Relaxed structures from a DFT study of a Si dangling bond (backed by three C) near the interface of SiO2 on the polar faces of 4H-SiC

They can include metastable forms and reference structures, such as a clean host or a free molecule. Learned potentials proposed many of the starting structures, and made any amorphous part.

A periodic cell (C91H7O63Si120, charge -1), relaxed in HSE06:
281
Lattice="11.0972 0 0 -0.4268 11.089 0 -0.8096 0.6209 25.9901" pbc="T T T"
C 4.058 4.635 0.51
C 3.166 7.626 0.635
C 7.964 1.049 0.742
C 4.936 1.634 0.657
C 0.969 5.301 0.732
C 6.154 6.864 0.71
C 8.271 9.034 0.709
C 10.851 0.115 0.778
C 1.887 2.382 0.771
C 10.015 3.053 0.802
C 7.032 3.892 0.787
C 9.184 6.069 0.813
C 0.182 8.291 0.814
C 5.305 9.818 0.789
C 2.318 10.562 0.771
Si 3.628 2.898 1.244
Si 2.751 5.852 1.182
Si 5.735 5.13 1.303
Si 4.875 8.087 1.342
Si 7.034 10.328 1.284
Si 1.459 0.663 1.395
Si 6.598 2.177 1.363
Si 0.608 3.58 1.399
Si 8.737 4.321 1.402
Si -0.226 6.586 1.447
Si 7.853 7.323 1.357
Si 1.894 8.82 1.355
Si 9.98 9.501 1.388
Si 4.035 11.044 1.373
Si 9.633 1.366 1.511
C 2.751 5.843 3.129
C 6.595 2.152 3.243
C 3.622 2.899 3.167
C 5.728 5.112 3.199
C 7.876 7.32 3.236
C 4.877 8.073 3.221
C 1.906 8.806 3.238
C 7.035 10.314 3.197
C 4.036 11.037 3.247
C 1.469 0.669 3.268
C 9.603 1.388 3.341
C 0.62 3.61 3.271
C 8.737 4.358 3.269
C -0.221 6.572 3.295
C 10 9.522 3.265
Si 2.343 4.126 3.83
Si 4.449 6.342 3.83
Si 6.592 8.572 3.842
Si 6.172 0.43 3.87
Si 3.186 1.179 3.865
Si 0.212 1.896 3.931
Si 8.3 2.634 3.899
Si 5.311 3.388 3.85
Si 10.446 4.845 3.901
Si 7.438 5.596 3.86
Si 1.498 7.072 3.859
Si 9.582 7.805 3.896
Si 3.607 9.307 3.873
Si 0.619 10.026 3.889
Si 8.727 10.751 3.908
C 5.315 3.381 5.744
C 2.346 4.126 5.734
C 7.444 5.597 5.745
C 4.455 6.344 5.728
C 1.496 7.074 5.747
C 6.591 8.566 5.735
C 6.172 0.417 5.755
C 3.186 1.173 5.76
C 0.203 1.898 5.798
C 8.299 2.632 5.772
C 10.445 4.85 5.772
C 9.586 7.808 5.772
C 3.609 9.304 5.761
C 0.623 10.029 5.777
C 8.726 10.754 5.782
Si 1.484 0.669 6.41
Si 9.581 1.396 6.393
Si 6.588 2.138 6.383
Si 3.615 2.893 6.392
Si 0.643 3.63 6.388
Si 8.73 4.362 6.378
Si 5.731 5.112 6.365
Si 2.764 5.845 6.39
Si -0.213 6.579 6.379
Si 7.866 7.329 6.368
Si 4.886 8.067 6.377
Si 1.909 8.798 6.398
Si 10.013 9.531 6.408
Si 7.017 10.278 6.403
Si 4.039 11.026 6.396
C 8.735 4.359 8.246
C 5.73 5.114 8.238
C -0.208 6.584 8.246
C 7.864 7.335 8.235
C 1.482 0.672 8.29
C 9.58 1.392 8.257
C 6.584 2.128 8.257
C 3.616 2.886 8.28
C 0.649 3.631 8.258
C 2.762 5.843 8.278
C 4.888 8.065 8.264
C 1.91 8.798 8.279
C 10.015 9.536 8.284
C 7.017 10.281 8.287
C 4.038 11.022 8.283
Si 6.995 3.861 8.838
Si 9.166 6.118 8.831
Si 7.877 0.92 8.92
Si 4.885 1.653 8.943
Si 1.913 2.403 8.93
Si 10.045 3.108 8.854
Si 4.038 4.609 8.922
Si 1.057 5.35 8.924
Si 6.167 6.833 8.893
Si 3.19 7.566 8.928
Si 0.203 8.301 8.915
Si 8.301 9.047 8.91
Si 5.311 9.784 8.926
Si 2.335 10.524 8.923
Si -0.66 11.267 8.915
C 10.057 3.095 10.707
C 6.989 3.85 10.681
C 9.169 6.124 10.667
C 7.882 0.924 10.822
C 1.911 2.411 10.827
C 4.043 4.61 10.809
C 1.056 5.345 10.82
C 6.169 6.832 10.782
C 3.196 7.568 10.82
C 0.199 8.297 10.795
C 8.3 9.046 10.797
C 5.312 9.784 10.822
C 2.33 10.525 10.796
C -0.665 11.275 10.799
C 4.885 1.651 10.86
Si 8.739 4.362 11.092
Si 1.479 0.674 11.41
Si 6.609 2.167 11.449
Si 5.77 5.093 11.387
Si -0.242 6.567 11.433
Si 7.889 7.296 11.391
Si 10.022 9.539 11.404
Si 7.023 10.28 11.44
Si 9.592 1.428 11.455
Si 3.607 2.906 11.496
Si 0.609 3.629 11.462
Si 2.762 5.85 11.481
Si 4.898 8.059 11.468
Si 1.9 8.789 11.451
Si 4.021 10.999 11.478
C 8.746 4.34 12.813
C 1.477 0.68 13.264
C 5.824 5.081 13.264
C 2.801 5.847 13.343
C -0.286 6.533 13.303
C 7.9 7.271 13.282
C 1.887 8.802 13.294
C 10.022 9.556 13.269
C 7.023 10.281 13.323
C 9.587 1.454 13.424
C 6.626 2.18 13.376
C 3.589 2.916 13.446
C 0.569 3.632 13.407
C 4.916 8.054 13.4
C 4.026 10.984 13.394
Si 10.202 4.812 13.841
Si 7.642 5.437 13.785
Si 9.608 7.802 13.849
Si 8.362 2.886 13.867
Si 4.541 6.29 13.908
Si 0.636 10.033 13.885
Si 8.736 10.773 13.922
Si 6.171 0.432 13.954
Si 3.165 1.148 13.951
Si 0.231 1.881 13.985
Si 5.348 3.416 13.95
Si 2.262 4.208 14.027
Si 6.657 8.524 13.953
Si 3.545 9.217 14.024
Si 1.422 7.072 14.142
C 8.721 4.405 15.126
O 4.799 6.167 15.542
O 9.515 7.943 15.479
O 0.665 10.226 15.53
O 6.067 0.456 15.573
O 2.953 1.036 15.583
O 0.422 1.665 15.649
O 5.498 3.629 15.585
O 6.975 8.574 15.586
O 8.727 10.52 15.555
O 2.041 4.416 15.659
O 3.367 8.997 15.659
Si 8.474 9.009 16.113
Si 1.529 0.553 16.205
H 8.699 4.446 16.211
Si 5.176 4.919 16.507
Si 6.203 0.753 17.134
H 10.391 1.76 17.07
Si 2.396 5.141 17.066
O 2.431 6.748 17.1
Si 3.043 8.246 17.072
O 7.433 1.778 17.332
O 3.882 4.595 17.418
O 6.271 5.269 17.643
O 4.873 1.473 17.734
O 8.729 8.961 17.686
O 4.491 8.191 17.799
O 1.218 11.509 17.812
O 10.008 1.558 17.934
O 6.036 10.412 17.86
O 2.053 9.1 18.039
O 1.499 4.588 18.304
Si 8.599 2.163 18.375
O 8.706 3.784 18.513
Si 5.545 9.068 18.623
O 8.93 6.491 18.711
Si 8.366 7.998 18.921
Si 1.468 10.322 18.912
O 6.756 8.075 19.029
Si 4.539 2.224 19.13
Si 5.86 5.041 19.23
O 2.979 2.609 19.277
O 5.467 3.489 19.418
Si 8.675 5.082 19.479
Si 1.874 3.722 19.627
H 4.817 5.943 19.706
O 0.061 10.029 19.65
O 8.178 1.466 19.776
O 4.86 9.557 19.992
O 7.2 5.232 20.125
O 2.503 10.656 20.141
O 0.518 3.024 20.176
O 4.948 1.167 20.273
O 9.027 8.608 20.252
O 9.764 4.861 20.648
Si 4.048 10.768 20.653
Si 10.082 9.693 20.801
O 2.426 4.664 20.861
Si 8.674 1.17 21.273
Si -0.523 3.608 21.279
O 9.245 10.981 21.313
O 9.542 2.465 21.734
O 1.056 6.702 21.762
O -0.251 9.011 22.06
O 7.348 0.944 22.201
Si 1.653 5.247 22.164
O 4.508 10.694 22.21
O 0.408 4.225 22.477
Si 0.194 7.639 22.757
Si 5.62 11.532 23.053
O 9.976 6.792 23.223
O 2.534 5.491 23.503
O 5.226 1.571 23.842
O 1.145 7.928 24.042
O 8.835 4.463 24.128
O 4.121 3.702 24.242
O 9.76 2.035 24.34
O 5.071 5.999 24.322
O 3.931 8.188 24.285
O 6.672 8.25 24.303
O 6.164 10.652 24.283
O 2.629 1.585 24.383
O 2.38 10.121 24.352
O 8.709 10.383 24.358
O 0 11.253 24.353
Si 9.595 5.879 24.491
Si 3.675 5.175 24.612
Si 4.083 2.205 24.763
Si 5.313 7.518 24.836
Si 2.436 8.567 24.777
Si 7.31 9.681 24.845
Si 1.499 11.327 24.922
Si 9.632 11.632 24.908
Si 8.799 3.124 25.071
O -0.095 5.672 25.31
O 7.449 2.146 25.356
O 8.556 6.764 25.371
H 0.994 3.011 25.668
H 6.253 4.499 25.683
H -0.647 8.867 25.71
H 4.468 10.452 25.687

A periodic cell (C182H15O126Si240, charge +1), relaxed in HSE06:
563
Lattice="10.6704 11.089 0 -11.524 11.089 0 -0.8096 0.6209 25.9901" pbc="T T T"
C 4.056 4.635 0.51
C 3.632 15.72 0.515
C 3.166 7.626 0.639
C 2.739 18.712 0.636
C 0.969 5.3 0.735
C -4.944 6.862 0.715
C 6.154 6.862 0.714
C -2.827 9.032 0.712
C 8.272 9.031 0.713
C -3.561 12.134 0.747
C 7.536 12.136 0.744
C -6.591 12.723 0.661
C 4.508 12.72 0.66
C 0.542 16.388 0.735
C 1.886 2.381 0.775
C -1.084 3.052 0.803
C -1.914 6.068 0.818
C 0.181 8.29 0.819
C -5.793 9.817 0.794
C 5.305 9.817 0.794
C -8.78 10.56 0.773
C 2.317 10.561 0.775
C -0.674 11.203 0.782
C 10.424 11.203 0.779
C 1.46 13.469 0.776
C -1.51 14.14 0.806
C -4.492 14.978 0.79
C 6.605 14.979 0.793
C -2.34 17.156 0.816
C -0.245 19.378 0.817
Si 2.75 5.852 1.179
Si -7.898 13.988 1.242
Si 3.201 13.985 1.244
Si 2.324 16.939 1.18
Si -6.224 8.086 1.341
Si 4.875 8.086 1.341
Si -4.065 10.326 1.284
Si 7.034 10.327 1.281
Si -5.79 16.218 1.3
Si 5.308 16.218 1.303
Si 0.606 3.579 1.397
Si -2.361 4.32 1.401
Si -0.227 6.585 1.447
Si -3.246 7.322 1.357
Si 1.893 8.819 1.355
Si -1.118 9.5 1.387
Si -7.064 11.043 1.372
Si 4.034 11.043 1.373
Si -10.065 11.75 1.392
Si 1.031 11.751 1.394
Si -4.928 13.264 1.362
Si 6.169 13.264 1.363
Si 0.18 14.667 1.399
Si -2.787 15.408 1.401
Si -0.653 17.673 1.446
Si -3.671 18.41 1.357
Si 1.467 19.907 1.353
Si -1.543 20.589 1.386
Si -1.892 12.454 1.512
Si 9.206 12.454 1.509
C 2.751 5.843 3.133
C 2.325 16.931 3.133
C -3.222 7.319 3.242
C -6.22 8.072 3.225
C 4.877 8.072 3.225
C 1.905 8.805 3.243
C -4.063 10.312 3.202
C 7.034 10.313 3.2
C -4.929 13.24 3.247
C 6.168 13.241 3.248
C -7.903 13.987 3.17
C 3.195 13.986 3.172
C -5.797 16.2 3.202
C 5.301 16.2 3.205
C -3.648 18.408 3.24
C 1.479 19.893 3.241
C 0.62 3.609 3.274
C -2.361 4.358 3.274
C -0.221 6.572 3.301
C -1.098 9.521 3.27
C -7.062 11.036 3.251
C 4.035 11.036 3.252
C -10.055 11.757 3.271
C 1.042 11.756 3.273
C -1.921 12.476 3.346
C 9.176 12.477 3.344
C 0.193 14.697 3.276
C -2.788 15.446 3.273
C -0.647 17.66 3.299
C -1.524 20.61 3.267
Si 2.342 4.126 3.825
Si 4.448 6.341 3.826
Si -4.506 8.571 3.841
Si 6.592 8.572 3.837
Si -6.214 14.476 3.847
Si 4.883 14.477 3.849
Si 1.916 15.215 3.827
Si 4.021 17.43 3.828
Si 0.211 1.895 3.927
Si -0.652 4.844 3.898
Si -3.66 5.595 3.859
Si 1.498 7.072 3.856
Si -1.517 7.804 3.894
Si -7.49 9.307 3.87
Si 3.607 9.307 3.869
Si 0.618 10.026 3.886
Si -2.372 10.75 3.906
Si 8.726 10.75 3.903
Si -5.353 11.517 3.867
Si 5.745 11.518 3.867
Si -8.338 12.268 3.861
Si 2.758 12.268 3.862
Si -0.216 12.984 3.929
Si -3.226 13.722 3.896
Si 7.872 13.723 3.896
Si -1.079 15.933 3.898
Si -4.087 16.684 3.857
Si 1.071 18.16 3.856
Si -1.942 18.893 3.892
Si 0.192 21.114 3.885
C 2.345 4.125 5.738
C 4.455 6.343 5.731
C -4.506 8.565 5.742
C 6.591 8.566 5.738
C -6.21 14.47 5.748
C 4.887 14.471 5.749
C 1.918 15.215 5.738
C -4.081 16.685 5.749
C 4.028 17.433 5.733
C 0.203 1.897 5.801
C -0.653 4.85 5.777
C -3.654 5.597 5.752
C 1.495 7.073 5.753
C -1.512 7.807 5.778
C -7.488 9.304 5.765
C 3.608 9.305 5.765
C 0.622 10.03 5.782
C -2.372 10.754 5.787
C 8.726 10.755 5.783
C -5.353 11.505 5.76
C 5.744 11.507 5.759
C -8.338 12.262 5.764
C 2.758 12.263 5.765
C -0.225 12.986 5.803
C -3.226 13.721 5.777
C 7.872 13.723 5.777
C -1.08 15.938 5.776
C 1.069 18.162 5.751
C -1.938 18.896 5.774
C 0.196 21.118 5.779
Si 0.643 3.628 6.38
Si -2.368 4.363 6.375
Si 2.765 5.843 6.38
Si -0.215 6.579 6.37
Si -3.232 7.327 6.366
Si -6.211 8.067 6.373
Si 4.887 8.067 6.367
Si 1.909 8.799 6.388
Si -1.086 9.532 6.401
Si -4.081 10.277 6.399
Si 7.017 10.278 6.394
Si -7.058 11.025 6.391
Si 4.038 11.028 6.39
Si -10.04 11.756 6.403
Si 1.057 11.758 6.405
Si -1.944 12.484 6.388
Si 9.154 12.484 6.385
Si -4.937 13.226 6.378
Si 6.16 13.228 6.378
Si -7.908 13.98 6.385
Si 3.187 13.983 6.388
Si 0.216 14.718 6.382
Si -2.795 15.45 6.373
Si -5.792 16.2 6.358
Si 5.303 16.201 6.362
Si 2.338 16.933 6.384
Si -0.64 17.667 6.371
Si -3.657 18.417 6.36
Si 1.483 19.886 6.39
Si -1.511 20.62 6.398
C -5.368 5.114 8.247
C -3.23 7.333 8.246
C -5.794 16.202 8.243
C -0.635 17.672 8.247
C -3.659 18.423 8.237
C 0.649 3.629 8.26
C -2.362 4.361 8.257
C 2.763 5.842 8.283
C -0.208 6.584 8.252
C -6.207 8.065 8.269
C 4.891 8.066 8.265
C -9.186 8.797 8.281
C 1.91 8.799 8.284
C -1.083 9.536 8.29
C -4.08 10.281 8.293
C 7.018 10.282 8.286
C -7.059 11.021 8.289
C 4.037 11.024 8.289
C -10.041 11.759 8.293
C 1.055 11.76 8.298
C -1.945 12.48 8.262
C 9.153 12.481 8.257
C -4.94 13.216 8.262
C 6.157 13.218 8.261
C -7.907 13.974 8.286
C 3.189 13.977 8.287
C 0.222 14.718 8.261
C -2.79 15.447 8.252
C 2.336 16.932 8.282
C -1.509 20.625 8.283
Si -1.054 3.105 8.846
Si -1.929 6.117 8.828
Si -1.48 14.196 8.849
Si -4.527 14.946 8.833
Si 6.568 14.95 8.836
Si -2.357 17.205 8.822
Si 1.056 5.345 8.902
Si -4.93 6.833 8.891
Si -7.905 7.566 8.917
Si 3.195 7.568 8.904
Si 0.2 8.303 8.896
Si -2.799 9.048 8.906
Si -5.786 9.784 8.923
Si 5.314 9.788 8.915
Si -8.761 10.522 8.914
Si 2.335 10.526 8.912
Si -11.758 11.266 8.905
Si -0.662 11.269 8.909
Si -3.647 12.009 8.918
Si 7.451 12.009 8.911
Si -6.637 12.739 8.939
Si 4.459 12.746 8.937
Si -9.61 13.488 8.92
Si 1.487 13.493 8.925
Si -7.483 15.694 8.908
Si 3.61 15.7 8.918
Si 0.63 16.437 8.911
Si -5.354 17.921 8.883
Si -0.225 19.39 8.9
Si -3.223 20.136 8.899
C -1.041 3.093 10.707
C -1.925 6.124 10.689
C -1.467 14.182 10.709
C -4.536 14.936 10.684
C 6.564 14.941 10.688
C -2.357 17.21 10.671
C 1.058 5.341 10.823
C -4.923 6.832 10.79
C -7.898 7.567 10.822
C 3.199 7.569 10.819
C 0.198 8.296 10.8
C -2.798 9.047 10.803
C -5.784 9.784 10.828
C 5.314 9.789 10.818
C -8.765 10.523 10.802
C 2.332 10.526 10.811
C -11.762 11.274 10.796
C -0.665 11.275 10.802
C -3.644 12.014 10.831
C 7.455 12.014 10.82
C -9.612 13.497 10.826
C 1.486 13.499 10.831
C -7.475 15.691 10.822
C 3.617 15.7 10.825
C 0.63 16.431 10.82
C -5.354 17.92 10.781
C -0.228 19.383 10.79
C -3.225 20.135 10.793
C -6.64 12.738 10.869
C 4.457 12.744 10.864
Si -2.359 4.35 11.095
Si -2.786 15.444 11.09
Si -1.507 1.422 11.448
Si 0.605 3.609 11.449
Si -5.321 5.095 11.39
Si 2.781 5.835 11.408
Si -0.248 6.562 11.379
Si -3.213 7.305 11.395
Si -9.196 8.798 11.417
Si 1.904 8.804 11.39
Si -1.087 9.55 11.397
Si -4.077 10.284 11.443
Si 7.027 10.283 11.431
Si -10.049 11.76 11.403
Si 1.045 11.771 11.408
Si 6.184 13.256 11.445
Si -5.74 16.182 11.383
Si -0.68 17.65 11.396
Si -3.635 18.389 11.382
Si -1.506 20.63 11.391
Si -6.193 8.061 11.466
Si 4.915 8.069 11.45
Si -7.073 10.996 11.481
Si 4.033 11.007 11.472
Si -1.936 12.518 11.455
Si -4.917 13.257 11.455
Si -7.92 13.981 11.496
Si 3.178 13.994 11.5
Si 0.18 14.712 11.456
Si 2.342 16.934 11.454
C -2.344 4.343 12.819
C -2.781 15.426 12.813
C -5.271 5.083 13.269
C -3.179 7.267 13.291
C -9.215 8.794 13.29
C 1.886 8.791 13.326
C -1.079 9.559 13.268
C -4.077 10.282 13.332
C 7.024 10.284 13.318
C -10.046 11.763 13.259
C 1.052 11.764 13.264
C -5.7 16.171 13.261
C -0.709 17.619 13.296
C -3.619 18.358 13.276
C -1.505 20.645 13.259
C -1.513 1.45 13.423
C 0.565 3.616 13.396
C 2.807 5.846 13.365
C -0.253 6.531 13.377
C -6.172 8.054 13.407
C 4.927 8.07 13.388
C -7.076 10.979 13.404
C 4.024 10.991 13.388
C -1.94 12.542 13.432
C -4.906 13.275 13.392
C 6.199 13.271 13.375
C 0.14 14.713 13.407
C 2.362 16.948 13.357
C -7.941 14.007 13.456
C 3.159 14.014 13.462
Si 1.474 7.052 13.631
Si -3.453 5.434 13.796
Si -1.327 15.882 13.842
Si -3.877 16.527 13.788
Si -1.924 18.903 13.844
Si -2.739 2.875 13.869
Si -0.897 4.761 13.864
Si -6.539 6.297 13.923
Si 4.598 6.319 13.908
Si -1.502 7.833 13.871
Si 6.677 8.533 13.949
Si -10.477 10.041 13.879
Si 0.603 10.061 13.892
Si -2.374 10.782 13.937
Si 8.733 10.772 13.924
Si -3.168 13.974 13.876
Si 0.998 18.16 13.895
Si 0.225 1.859 13.987
Si 2.241 4.161 14.03
Si -4.431 8.528 13.965
Si -7.54 9.212 14.037
Si 3.593 9.245 14.027
Si -5.358 11.523 13.97
Si 5.751 11.525 13.956
Si -8.365 12.228 13.963
Si 2.737 12.243 13.961
Si -0.202 12.966 13.994
Si -6.182 14.512 13.97
Si 4.926 14.506 13.96
Si 1.819 15.289 14.042
C -2.372 4.395 15.139
C -2.803 15.499 15.131
H 0.837 18.233 15.341
O -6.303 6.157 15.55
O 4.838 6.226 15.527
O -1.549 7.958 15.496
O -10.431 10.212 15.521
O 0.672 10.212 15.53
O -1.989 19.033 15.473
O 0.42 1.654 15.644
O 1.962 4.459 15.632
O -4.102 8.56 15.592
O 6.989 8.565 15.578
O 3.345 9.038 15.642
O -2.362 10.514 15.565
O 8.734 10.512 15.553
O -5.471 11.544 15.583
O 5.628 11.536 15.567
O -8.582 12.118 15.59
O 2.523 12.116 15.587
O 5.096 14.718 15.587
O -6.075 14.76 15.601
O -7.775 8.934 15.651
O 0 12.744 15.651
O 1.551 15.577 15.654
Si -2.618 9.011 16.143
Si -3.041 20.092 16.121
H -2.388 4.429 16.224
Si -10.005 11.628 16.218
Si 1.102 11.637 16.222
H -2.82 15.542 16.216
Si 4.75 15.997 16.519
Si -6.352 16.068 16.517
O 2.284 6.834 16.743
Si 2.338 5.221 17.018
Si 3.012 8.277 17.048
H -0.727 1.775 17.083
Si -8.032 8.246 17.115
Si -5.318 11.85 17.148
Si 5.755 11.816 17.139
H -1.141 12.862 17.091
Si 1.963 16.22 17.093
O 2.017 17.834 17.087
O 7 12.818 17.342
O -4.094 12.883 17.322
O 3.439 15.641 17.389
O -7.691 15.847 17.387
O -4.849 5.274 17.662
O -2.366 8.946 17.708
O -6.658 12.55 17.743
O 4.428 12.551 17.718
O -5.261 16.387 17.651
O -2.8 20.036 17.689
O 4.434 8.119 17.791
O -6.578 8.204 17.803
O 5.968 10.358 17.825
O -9.897 11.484 17.817
O 1.219 11.487 17.818
O -1.1 1.561 17.945
O -5.033 10.417 17.854
O -1.529 12.629 17.942
O 2.018 9.075 18.039
O -9.039 9.091 18.056
O 1.476 4.738 18.294
O 1.073 15.674 18.327
Si 8.153 13.236 18.394
Si -2.933 13.253 18.384
O -2.432 3.772 18.519
O -2.813 14.874 18.503
Si 5.505 9.017 18.611
Si -5.543 9.097 18.647
O -2.203 6.476 18.709
O -2.596 17.573 18.713
Si -9.657 10.304 18.933
Si 1.451 10.308 18.936
Si -3.178 19.072 18.926
Si -2.74 7.988 18.953
O -4.795 19.123 18.984
O -4.347 8.101 19.071
Si -7.028 13.338 19.113
Si 4.101 13.289 19.128
O -8.58 13.784 19.158
Si -5.658 16.143 19.247
Si -5.26 5.023 19.253
O 2.543 13.68 19.273
O -6.084 14.597 19.373
O 5.03 14.555 19.408
Si -2.452 5.071 19.492
Si -2.838 16.162 19.486
Si 1.859 3.801 19.589
O -0.403 21.077 19.631
O 0.044 10.02 19.656
Si 1.446 14.792 19.651
H -6.695 17.048 19.732
H 4.351 17.004 19.714
O 7.738 12.535 19.789
O -3.371 12.558 19.776
O 4.823 9.504 19.976
O -6.269 9.62 19.973
O 0.507 3.088 20.115
O -3.925 5.226 20.143
O 2.498 10.629 20.147
O -4.315 16.304 20.132
O -8.642 10.653 20.166
O 4.523 12.215 20.247
O 0.087 14.094 20.183
O -2.058 8.579 20.275
O -6.684 12.31 20.298
O -2.55 19.697 20.261
O -1.747 15.94 20.647
O -1.36 4.865 20.654
Si 4.05 10.736 20.656
Si -7.096 10.802 20.672
O 2.432 4.703 20.834
Si -1.025 9.687 20.823
Si -1.467 20.761 20.807
O 2.004 15.731 20.876
Si -0.52 3.62 21.264
O -1.876 10.974 21.304
O 9.245 10.972 21.32
Si -2.868 12.256 21.276
Si 8.252 12.252 21.286
Si -0.95 14.684 21.292
O -1.528 2.455 21.713
O -1.994 13.547 21.732
O 1.052 6.716 21.759
O 0.631 17.773 21.764
O -0.686 20.075 22.048
O -0.25 9.023 22.079
Si 1.66 5.264 22.154
O -6.608 10.71 22.214
O 4.534 10.67 22.2
O -4.195 12.032 22.196
O 6.928 12.038 22.215
Si 1.227 16.321 22.178
O 0.424 4.225 22.452
O -0.017 15.296 22.486
Si 0.193 7.643 22.769
Si -0.232 18.711 22.759
Si -5.487 11.533 23.063
Si 5.626 11.525 23.06
O -1.12 6.791 23.227
O -1.548 17.867 23.223
O 2.542 5.5 23.49
O 2.106 16.57 23.514
O 4.785 12.644 23.834
O -6.296 12.663 23.856
O 0.719 19.012 24.04
O -2.262 4.462 24.128
O 1.147 7.925 24.051
O -2.694 15.549 24.132
O -7.414 14.79 24.241
O 3.705 14.786 24.246
O -1.346 2.031 24.335
O -6.025 5.995 24.327
O -7.165 8.186 24.286
O -4.422 8.245 24.307
O 3.933 8.188 24.289
O -4.939 10.644 24.282
O 6.165 10.649 24.293
O -1.764 13.123 24.34
O -6.451 17.085 24.325
O -4.849 19.335 24.306
O -8.719 10.117 24.353
O 2.382 10.122 24.354
O -2.392 10.383 24.359
O -0.002 11.247 24.357
O -11.099 11.251 24.354
O -8.897 12.671 24.386
O 2.195 12.677 24.389
O -2.813 21.467 24.36
Si -1.503 5.877 24.495
Si -1.931 16.962 24.495
Si -7.849 16.266 24.609
Si 3.254 16.258 24.618
Si -5.783 7.516 24.838
Si 5.315 7.516 24.837
Si -8.661 8.563 24.775
Si 2.439 8.568 24.78
Si -3.789 9.677 24.846
Si 7.313 9.675 24.848
Si -7.446 13.295 24.767
Si 3.654 13.289 24.763
Si -9.6 11.323 24.922
Si 1.497 11.326 24.923
Si -1.467 11.631 24.909
Si 9.63 11.63 24.907
Si -2.301 3.123 25.069
Si -2.725 14.209 25.073
O -0.096 5.666 25.314
O -0.524 16.753 25.316
O -2.539 6.764 25.377
O -4.072 13.227 25.363
O 7.017 13.235 25.36
O -2.965 17.853 25.376
H 0.994 3.011 25.671
H -0.647 8.865 25.715
H -6.631 10.45 25.691
H 4.466 10.449 25.691
H 0.567 14.098 25.672
H -5.271 15.586 25.686
H 5.825 15.587 25.689
H -1.073 19.953 25.713
